Relaxed structures: In3Se4

In a sheet of In3Se4, one In atom in 12 (6-fold site) was replaced by Ge or Pb. All runs used one cell of 28 atoms, in which the atoms and the in-plane lattice relaxed.

A sheet of In3Se4, relaxed in r2SCAN+rVV10 (our DFT code):
28
Lattice="-3.9866 -6.905 0 7.9732 0 0 0 0 22.9432" pbc="T T F"
Se -1.993 -3.452 6.594
Se 1.993 -3.452 6.594
Se 0 0 6.594
Se 3.987 0 6.594
In 0 -4.603 7.901
In 3.987 -4.603 7.901
In 1.993 -1.151 7.901
In 5.98 -1.151 7.901
Se -1.993 -5.754 9.831
Se 1.993 -5.754 9.831
Se 0 -2.302 9.831
Se 3.987 -2.302 9.831
In -1.993 -3.452 11.472
In 1.993 -3.452 11.472
In 0 0 11.472
In 3.987 0 11.472
Se 0 -4.603 13.112
Se 3.987 -4.603 13.112
Se 1.993 -1.151 13.112
Se 5.98 -1.151 13.112
In -1.993 -5.754 15.042
In 1.993 -5.754 15.042
In 0 -2.302 15.042
In 3.987 -2.302 15.042
Se -1.993 -3.452 16.35
Se 1.993 -3.452 16.35
Se 0 0 16.35
Se 3.987 0 16.35

A sheet of In3Se4, relaxed in HSE06 (our DFT code):
28
Lattice="-4.0033 -6.9339 0 8.0066 0 0 0 0 22.9432" pbc="T T F"
Se -2.002 -3.467 6.601
Se 2.002 -3.467 6.601
Se 0 0 6.601
Se 4.003 0 6.601
In 0 -4.623 7.891
In 4.003 -4.623 7.891
In 2.002 -1.156 7.891
In 6.005 -1.156 7.891
Se -2.002 -5.778 9.833
Se 2.002 -5.778 9.833
Se 0 -2.311 9.833
Se 4.003 -2.311 9.833
In -2.002 -3.467 11.472
In 2.002 -3.467 11.472
In 0 0 11.472
In 4.003 0 11.472
Se 0 -4.623 13.11
Se 4.003 -4.623 13.11
Se 2.002 -1.156 13.11
Se 6.005 -1.156 13.11
In -2.002 -5.778 15.052
In 2.002 -5.778 15.052
In 0 -2.311 15.052
In 4.003 -2.311 15.052
Se -2.002 -3.467 16.342
Se 2.002 -3.467 16.342
Se 0 0 16.342
Se 4.003 0 16.342

A sheet of In3Se4, relaxed in LDA (CP2K):
28
Lattice="-3.9474 -6.837 0 7.8947 0 0 0 0 22.9432" pbc="T T F"
Se -1.974 -3.419 6.631
Se 1.974 -3.419 6.631
Se 0 0 6.631
Se 3.947 0 6.631
In 0 -4.558 7.946
In 3.947 -4.558 7.946
In 1.974 -1.14 7.946
In 5.921 -1.14 7.946
Se -1.974 -5.698 9.843
Se 1.974 -5.698 9.843
Se 0 -2.279 9.843
Se 3.947 -2.279 9.843
In -1.974 -3.419 11.472
In 1.974 -3.419 11.472
In 0 0 11.472
In 3.947 0 11.472
Se 0 -4.558 13.1
Se 3.947 -4.558 13.1
Se 1.974 -1.14 13.1
Se 5.921 -1.14 13.1
In -1.974 -5.698 14.997
In 1.974 -5.698 14.997
In 0 -2.279 14.997
In 3.947 -2.279 14.997
Se -1.974 -3.419 16.312
Se 1.974 -3.419 16.312
Se 0 0 16.312
Se 3.947 0 16.312

Pb substituting for In (6-fold site) in a sheet of In3Se4, 1 in 12, relaxed in r2SCAN (our DFT code):
28
Lattice="-4.0235 -6.9689 0 8.047 0 0 0 0 22.9432" pbc="T T F"
Se 2.026 -3.476 6.546
Se 6.021 -3.476 6.546
Se 4.023 -0.016 6.546
Se 0 0 6.583
In 0 -4.646 7.792
In 4.023 -4.643 7.871
In 2.015 -1.163 7.871
In 6.032 -1.163 7.871
Se -1.935 -5.763 9.741
Se 1.935 -5.763 9.741
Se 0 -2.412 9.741
Se 4.023 -2.323 9.814
In -2.012 -3.484 11.472
In 2.012 -3.484 11.472
Pb 0 0 11.472
In 4.023 0 11.472
Se 0 -4.646 13.129
Se 4.023 -4.557 13.202
Se 2.089 -1.206 13.202
Se 5.958 -1.206 13.202
In -2.009 -5.806 15.072
In 2.009 -5.806 15.072
In 0 -2.326 15.072
In 4.023 -2.323 15.152
Se 0 -6.953 16.397
Se -1.998 -3.493 16.397
Se 1.998 -3.493 16.397
Se 0 0 16.36

Pb substituting for In (6-fold site) in a sheet of In3Se4, 1 in 12, relaxed in PBEsol (our DFT code):
28
Lattice="-3.989 -6.9092 0 7.9781 0 0 0 0 22.9432" pbc="T T F"
Se 2.014 -3.443 6.566
Se 5.964 -3.443 6.566
Se 0 0 6.598
Se 3.989 -0.022 6.566
In 0 -4.606 7.819
In 3.989 -4.606 7.908
In 1.995 -1.152 7.908
In 5.983 -1.152 7.908
Se -1.92 -5.715 9.752
Se 1.92 -5.715 9.752
Se 0 -2.389 9.752
Se 3.989 -2.303 9.826
In -1.995 -3.455 11.472
In 1.995 -3.455 11.472
Pb 0 0 11.472
In 3.989 0 11.472
Se 0 -4.606 13.117
Se 3.989 -4.52 13.192
Se 2.069 -1.195 13.192
Se 5.909 -1.195 13.192
In -1.994 -5.757 15.035
In 1.994 -5.757 15.035
In 0 -2.303 15.035
In 3.989 -2.303 15.124
Se 0 0 16.345
Se 0 -6.887 16.377
Se -1.975 -3.466 16.377
Se 1.975 -3.466 16.377

Pb substituting for In (6-fold site) in a sheet of In3Se4, 1 in 12, relaxed in r2SCAN+rVV10 (our DFT code):
28
Lattice="-4.0005 -6.9291 0 8.001 0 0 0 0 22.9432" pbc="T T F"
Se 2.016 -3.455 6.553
Se 5.985 -3.455 6.553
Se 0 0 6.589
Se 4.001 -0.019 6.553
In 0 -4.619 7.803
In 4.001 -4.617 7.888
In 2.002 -1.156 7.888
In 5.999 -1.156 7.888
Se -1.925 -5.731 9.744
Se 1.925 -5.731 9.744
Se 0 -2.397 9.744
Se 4.001 -2.31 9.819
In -2 -3.465 11.472
In 2 -3.465 11.472
Pb 0 0 11.472
In 4.001 0 11.472
Se 0 -4.619 13.125
Se 4.001 -4.532 13.199
Se 2.076 -1.198 13.199
Se 5.925 -1.198 13.199
In -1.998 -5.773 15.056
In 1.998 -5.773 15.056
In 0 -2.312 15.056
In 4.001 -2.31 15.14
Se 0 -6.91 16.39
Se -1.984 -3.474 16.39
Se 1.984 -3.474 16.39
Se 0 0 16.354

Pb substituting for In (6-fold site) in a sheet of In3Se4, 1 in 12, relaxed in HSE06 (our DFT code):
28
Lattice="-4.0175 -6.9585 0 8.035 0 0 0 0 22.9432" pbc="T T F"
Se 2.023 -3.471 6.561
Se 6.012 -3.471 6.561
Se 0 0 6.597
Se 4.018 -0.017 6.561
In 0 -4.639 7.795
In 4.018 -4.637 7.877
In 2.011 -1.161 7.877
In 6.024 -1.161 7.877
Se -1.931 -5.754 9.742
Se 1.931 -5.754 9.742
Se 0 -2.409 9.742
Se 4.018 -2.32 9.818
In -2.009 -3.479 11.472
In 2.009 -3.479 11.472
Pb 0 0 11.472
In 4.018 0 11.472
Se 0 -4.639 13.125
Se 4.018 -4.55 13.201
Se 2.086 -1.204 13.201
Se 5.949 -1.204 13.201
In -2.007 -5.798 15.066
In 2.007 -5.798 15.066
In 0 -2.322 15.066
In 4.018 -2.32 15.148
Se 0 0 16.346
Se 0 -6.942 16.382
Se -1.994 -3.488 16.382
Se 1.994 -3.488 16.382

Pb substituting for In (6-fold site) in a sheet of In3Se4, 1 in 12, relaxed in LDA (CP2K):
28
Lattice="-3.9586 -6.8565 0 7.9172 0 0 0 0 22.9432" pbc="T T F"
Se 1.999 -3.417 6.6
Se 5.918 -3.417 6.6
Se 0 0 6.628
Se 3.959 -0.022 6.6
In 0 -4.571 7.852
In 3.959 -4.572 7.942
In 1.979 -1.142 7.942
In 5.939 -1.142 7.942
Se -1.916 -5.677 9.775
Se 1.916 -5.677 9.775
Se 0 -2.359 9.775
Se 3.959 -2.285 9.838
In -1.979 -3.428 11.472
In 1.979 -3.428 11.472
Pb 0 0 11.472
In 3.959 0 11.472
Se 0 -4.571 13.106
Se 3.959 -4.498 13.169
Se 2.043 -1.179 13.169
Se 5.874 -1.179 13.169
In -1.98 -5.714 15.001
In 1.98 -5.714 15.001
In 0 -2.285 15.001
In 3.959 -2.285 15.091
Se 0 -6.834 16.343
Se -1.96 -3.439 16.343
Se 1.96 -3.439 16.343
Se 0 0 16.315
